Relaxed surfaces of ScHf3Ge4Pt4 (P-43m)

Miller indices refer to the conventional cell with roughly a = 6.1 Å. A slab's termination, or an adsorbate's site, needn't be the most stable one. Unless it was free, the lattice is the bulk crystal's, which may come from another functional.

A (110) slab (8 Ge, 6 Hf, 8 Pt and 2 Sc atoms), relaxed in RPBE with the first 12 atoms held:
24
Lattice="6.2293 0 0 0 8.8095 0 0 0 21.6246" pbc="T T F"
Ge 6.173 2.213 6.136
Ge 6.173 6.597 6.136
Hf 3.179 2.193 6.328
Hf 3.179 6.616 6.328
Pt 1.599 0 6.364
Pt 1.592 4.405 6.378
Sc 0 0 8.47
Ge 3.115 0 8.47
Pt 4.66 2.22 8.47
Hf 0 4.405 8.47
Ge 3.115 4.405 8.47
Pt 4.66 6.59 8.47
Pt 1.552 0 10.677
Ge 0.035 2.209 10.673
Hf 3.126 2.183 10.697
Pt 1.577 4.405 10.669
Ge 0.035 6.601 10.673
Hf 3.126 6.627 10.697
Hf 0.1 0 12.838
Pt 4.705 2.162 12.77
Sc 0.07 4.405 12.836
Ge 3.342 4.405 12.756
Pt 4.705 6.648 12.77
Ge 3.078 0 13.085

A (110) slab with OH added as an adsorbate (8 Ge, 1 H, 6 Hf, 1 O, 8 Pt and 2 Sc atoms), relaxed in RPBE with the first 12 atoms held:
26
Lattice="6.2293 0 0 0 8.8095 0 0 0 21.6246" pbc="T T F"
Ge 3.067 0 6.041
Hf 0.083 0 6.294
Sc 0.053 4.405 6.304
Pt 4.679 2.165 6.361
Ge 3.322 4.405 6.364
Pt 4.679 6.644 6.361
Pt 1.57 0 8.435
Ge 0 2.202 8.452
Hf 3.115 2.202 8.452
Pt 1.57 4.405 8.47
Ge 0 6.607 8.452
Hf 3.115 6.607 8.452
Pt 4.622 2.218 10.648
Sc 6.221 0.041 10.654
Hf 0.007 4.367 10.664
Ge 3.15 4.42 10.674
Pt 4.677 6.585 10.706
Ge 3.143 8.787 10.657
Ge 0.238 6.603 12.629
Pt 1.558 0.034 12.726
Pt 1.576 4.349 12.735
Hf 3.188 2.178 12.817
Hf 3.117 6.609 12.915
Ge 6.169 2.201 13.05
O 3.861 6.631 14.697
H 4.638 6.646 15.27

A (110) slab with OH added as an adsorbate (8 Ge, 1 H, 6 Hf, 1 O, 8 Pt and 2 Sc atoms), relaxed in RPBE with the first 12 atoms held:
26
Lattice="6.2293 0 0 0 8.8095 0 0 0 21.6246" pbc="T T F"
Ge 6.173 2.213 6.136
Ge 6.173 6.597 6.136
Hf 3.179 2.193 6.328
Hf 3.179 6.616 6.328
Pt 1.599 0 6.364
Pt 1.592 4.405 6.378
Sc 0 0 8.47
Ge 3.115 0 8.47
Pt 4.66 2.22 8.47
Hf 0 4.405 8.47
Ge 3.115 4.405 8.47
Pt 4.66 6.59 8.47
Ge 0.025 2.187 10.674
Hf 3.096 2.222 10.666
Pt 1.537 4.404 10.665
Ge 0.025 6.622 10.674
Hf 3.095 6.586 10.665
Pt 1.581 -0.001 10.754
Ge 3.352 0 12.723
Pt 4.652 2.211 12.738
Pt 4.652 6.597 12.737
Sc 0.056 4.405 12.847
Ge 3.259 4.404 12.859
Hf 0.016 8.808 12.957
O 0.724 8.804 14.761
H 1.515 8.784 15.312

A (110) slab (8 Ge, 6 Hf, 8 Pt and 2 Sc atoms), relaxed in RPBE with the first 12 atoms held:
24
Lattice="6.2293 0 0 0 8.8095 0 0 0 21.6246" pbc="T T F"
Ge 3.067 0 6.041
Hf 0.083 0 6.294
Sc 0.053 4.405 6.304
Pt 4.679 2.165 6.361
Ge 3.322 4.405 6.364
Pt 4.679 6.644 6.361
Pt 1.57 0 8.435
Ge 0 2.202 8.452
Hf 3.115 2.202 8.452
Pt 1.57 4.405 8.47
Ge 0 6.607 8.452
Hf 3.115 6.607 8.452
Pt 4.659 2.222 10.642
Pt 4.657 6.586 10.644
Sc 0.031 0 10.697
Ge 3.157 0 10.66
Hf 0.041 4.403 10.698
Ge 3.157 4.404 10.677
Hf 3.225 2.193 12.813
Pt 1.64 4.406 12.776
Hf 3.223 6.616 12.813
Pt 1.648 8.808 12.778
Ge 6.198 2.21 12.995
Ge 6.203 6.599 12.988

A (110) slab with CO added as an adsorbate (1 C, 8 Ge, 6 Hf, 1 O, 8 Pt and 2 Sc atoms), relaxed in RPBE with the first 12 atoms held:
26
Lattice="6.2293 0 0 0 8.8095 0 0 0 21.6246" pbc="T T F"
Ge 6.173 2.213 6.136
Ge 6.173 6.597 6.136
Hf 3.179 2.193 6.328
Hf 3.179 6.616 6.328
Pt 1.599 0 6.364
Pt 1.592 4.405 6.378
Sc 0 0 8.47
Ge 3.115 0 8.47
Pt 4.66 2.22 8.47
Hf 0 4.405 8.47
Ge 3.115 4.405 8.47
Pt 4.66 6.59 8.47
Ge 0.038 6.596 10.618
Pt 1.547 0.003 10.682
Ge 0.035 2.23 10.703
Hf 3.113 2.184 10.691
Pt 1.578 4.414 10.686
Hf 3.098 6.63 10.658
Ge 3.398 4.416 12.665
Pt 4.704 6.635 12.728
Pt 4.691 2.173 12.779
Sc 0.112 4.432 12.949
Hf 0.119 8.765 12.897
Ge 3.149 8.793 12.995
C 0.35 6.906 14.054
O 0.699 5.85 14.58

A (110) slab with CO added as an adsorbate (1 C, 8 Ge, 6 Hf, 1 O, 8 Pt and 2 Sc atoms), relaxed in RPBE with the first 12 atoms held:
26
Lattice="6.2293 0 0 0 8.8095 0 0 0 21.6246" pbc="T T F"
Ge 3.067 0 6.041
Hf 0.083 0 6.294
Sc 0.053 4.405 6.304
Pt 4.679 2.165 6.361
Ge 3.322 4.405 6.364
Pt 4.679 6.644 6.361
Pt 1.57 0 8.435
Ge 0 2.202 8.452
Hf 3.115 2.202 8.452
Pt 1.57 4.405 8.47
Ge 0 6.607 8.452
Hf 3.115 6.607 8.452
Ge 3.169 0 10.646
Pt 4.667 2.244 10.636
Pt 4.667 6.566 10.636
Sc 0.03 0 10.672
Hf 0.074 4.405 10.737
Ge 3.107 4.405 10.706
Pt 1.667 -0.001 12.749
Hf 3.262 2.177 12.807
Hf 3.262 6.632 12.807
Ge 6.191 2.148 12.94
Ge 6.191 6.661 12.94
Pt 1.701 4.405 13.015
C 1.849 4.399 14.925
O 1.822 4.395 16.09

A (110) slab with CO added as an adsorbate (1 C, 8 Ge, 6 Hf, 1 O, 8 Pt and 2 Sc atoms), relaxed in RPBE with the first 12 atoms held:
26
Lattice="6.2293 0 0 0 8.8095 0 0 0 21.6246" pbc="T T F"
Ge 3.067 0 6.041
Hf 0.083 0 6.294
Sc 0.053 4.405 6.304
Pt 4.679 2.165 6.361
Ge 3.322 4.405 6.364
Pt 4.679 6.644 6.361
Pt 1.57 0 8.435
Ge 0 2.202 8.452
Hf 3.115 2.202 8.452
Pt 1.57 4.405 8.47
Ge 0 6.607 8.452
Hf 3.115 6.607 8.452
Ge 3.143 4.406 10.601
Hf 6.201 4.393 10.621
Sc 0.005 0.01 10.686
Pt 4.638 2.212 10.666
Pt 4.648 6.585 10.687
Ge 3.151 8.796 10.695
Pt 1.606 4.397 12.679
Ge 0.222 6.601 12.715
Pt 1.653 8.807 12.797
Ge 0.111 2.224 12.855
Hf 3.222 2.262 12.909
Hf 3.195 6.56 12.908
C 3.471 4.14 14.046
O 3.884 5.211 14.544
